Relaxed structures: P21/c XeF4(10-2) on I-42d CuGaSe2(110)

2 cells of XeF4(10-2) on 2 of CuGaSe2(110), with [201] along [1-10]; the film is strained by −2.2% and −3.3% in the plane and +1.9% along its normal. The learned potential PET-MAD placed the film on the substrate, for up to three pairs of terminations. DFT then relaxed up to 6 Å on each side of the interface, with the rest of the substrate held and the rest of the film rigid, and the same atoms of each slab alone.

The strained slab of P21/c XeF4(10-2) alone (96 F and 24 Xe atoms), relaxed in r2SCAN+rVV10:
120
Lattice="4.6083 6.4309 0 -8.9742 6.4309 0 0 0 34.56" pbc="T T F"
F -1.572 1.908 6.609
F -6.107 5.163 6.611
F -1.512 6.733 6.604
F -5.951 9.918 6.617
F -0.306 3.943 7.948
F 0.012 8.578 7.943
F -4.788 7.159 7.955
F -4.468 11.799 7.957
Xe -1.272 2.314 8.48
Xe -5.762 5.533 8.482
Xe -1.217 7.14 8.477
Xe -5.695 10.357 8.488
F -2.453 5.681 8.938
F 2.358 7.104 8.936
F -2.127 10.316 8.934
F -6.937 8.905 8.956
F -3.757 3.54 10.259
F 0.767 5.161 10.26
F -8.243 6.763 10.257
F -3.716 8.376 10.261
F -0.968 2.686 10.396
F -5.44 5.9 10.397
F -0.949 7.539 10.393
F -5.448 10.775 10.402
F -1.932 5.099 11.746
F 1.661 7.39 11.736
F -6.414 8.31 11.748
F -2.826 10.604 11.737
Xe -3.488 3.982 12.159
Xe 1.106 5.56 12.16
Xe -7.973 7.198 12.161
Xe -3.378 8.773 12.161
F 0.556 3.738 12.619
F 4.061 6.094 12.624
F -3.928 6.952 12.626
F -0.426 9.307 12.618
F -1.409 2.272 13.711
F -5.896 5.488 13.711
F -1.176 6.991 13.7
F -5.663 10.206 13.7
F -3.297 4.364 14.081
F 1.435 5.873 14.075
F -7.784 7.58 14.081
F -3.052 9.089 14.075
F -0.731 4.582 15.099
F -5.218 7.798 15.099
F 0.829 8.331 15.117
F -3.659 11.547 15.117
Xe -0.968 2.694 15.59
Xe -5.455 5.909 15.59
Xe -0.909 7.534 15.583
Xe -5.397 10.749 15.583
F 1.85 3.499 16.053
F -2.637 6.715 16.053
F 3.402 7.232 16.072
F -1.085 10.448 16.072
F -3.135 4.257 17.088
F 1.24 5.97 17.1
F -7.622 7.473 17.088
F -3.247 9.185 17.1
F -0.524 3.14 17.463
F -5.011 6.355 17.463
F -0.648 8.061 17.469
F -5.135 11.277 17.469
F -1.13 5.598 18.505
F 1.919 8.28 18.487
F -5.617 8.813 18.505
F -2.568 11.495 18.487
Xe -2.868 4.8 18.971
Xe 1.681 6.391 18.978
Xe -7.355 8.016 18.971
Xe -2.806 9.606 18.978
F -0.109 0.766 19.442
F -4.596 3.981 19.442
F 1.444 4.499 19.46
F -3.043 7.714 19.46
F -0.719 3.236 20.488
F -5.206 6.451 20.488
F -0.486 7.955 20.477
F -4.973 11.17 20.477
F -2.607 5.328 20.858
F 2.126 6.837 20.852
F -7.094 8.543 20.858
F -2.361 10.053 20.852
F -3.396 3.047 22.001
F 0.194 5.351 21.99
F -7.883 6.262 22.001
F -4.293 8.566 21.99
Xe -0.425 3.529 22.43
Xe -4.912 6.744 22.43
Xe -0.324 8.315 22.423
Xe -4.811 11.531 22.423
F 2.632 3.931 22.847
F -1.855 7.146 22.847
F -1.023 1.698 22.863
F -5.51 4.914 22.863
F -2.89 4.797 24.142
F 1.664 6.396 24.147
F -7.377 8.013 24.142
F -2.823 9.611 24.147
F -0.145 3.881 24.369
F -4.632 7.097 24.369
F -0.101 8.674 24.366
F -4.588 11.889 24.366
F -1.894 2.11 25.654
F -6.381 5.325 25.654
F -1.227 6.478 25.683
F -5.714 9.693 25.683
Xe -2.641 5.153 26.079
Xe 1.913 6.782 26.08
Xe -7.128 8.368 26.079
Xe -2.574 9.998 26.08
F -4.041 3.831 26.555
F 1.139 5.028 26.591
F -8.528 7.046 26.555
F -3.348 8.243 26.591
F -2.362 5.495 27.985
F 2.171 7.201 27.972
F -6.85 8.71 27.985
F -2.316 10.417 27.972
